Crystal record: Ag4In3Sn2Sb (P3m1)

Ag4In3Sn2Sb was modelled from Au4In3Sn2Sb (P3m1; itself a constructed crystal) by replacing Au by Ag.

Method
The geometry is from r2SCAN (VASP, 500 eV cutoff) under symmetry constraints. Values from PBEsol (VASP) and the machine-learned potential SevenNet-l3i5 follow a separate relaxation.

Computing times, on virtual CPUs of a shared Intel Xeon server
Method | k-points | One run
r2SCAN (VASP) | 8×8×2 | not given
r2SCAN (GPAW) | 8×8×2 | 14 min on 8 CPUs
PBEsol (VASP) | 8×8×2 | not given
MS0 (VASP) | 8×8×2 | not given
SCAN (VASP) | 8×8×2 | not given
SevenNet-l3i5 | n/a | 1.1 s on 1 CPU
One run is the wall time to compute the 10-atom cell from scratch, at fixed geometry with those k-points, plus any analysis of its bands, orbitals and charges, which differs between methods.

The density of states is a broadened average over interpolated bands, and can be 20% or more from the value at the Fermi level itself.

Structure
The crystal is trigonal, P3m1 (No. 156), with a = 4.537 Å, c = 13.510 Å. Its sites are In 1a (0, 0, 0.4243), 1a (0, 0, 0.7891), 1b (1/3, 2/3, 0.9238); Sn 1b (1/3, 2/3, 0.2894), 1c (2/3, 1/3, 0.0993); Sb 1c (2/3, 1/3, 0.6101); Ag 1a (0, 0, 0.0030), 1a (0, 0, 0.2089), 1b (1/3, 2/3, 0.5034), 1b (1/3, 2/3, 0.7104).

Properties
Property | Method and value
Formation energy (eV/atom) | r2SCAN gives 0.043, PBEsol gives 0.007, SevenNet-l3i5 gives 0.004
Volume per atom (Å³) | r2SCAN gives 24.08, PBEsol gives 23.38, SevenNet-l3i5 gives 24.98
Bulk modulus (GPa) | SevenNet-l3i5 gives 55
Density of states at E_F (states/eV per atom) | r2SCAN gives 0.37, PBEsol gives 0.37

It has no band gap in r2SCAN.

Stability
At 0 K, SevenNet-l3i5 finds no imaginary vibration in a supercell of 40 atoms. In r2SCAN it is unstable against its elements.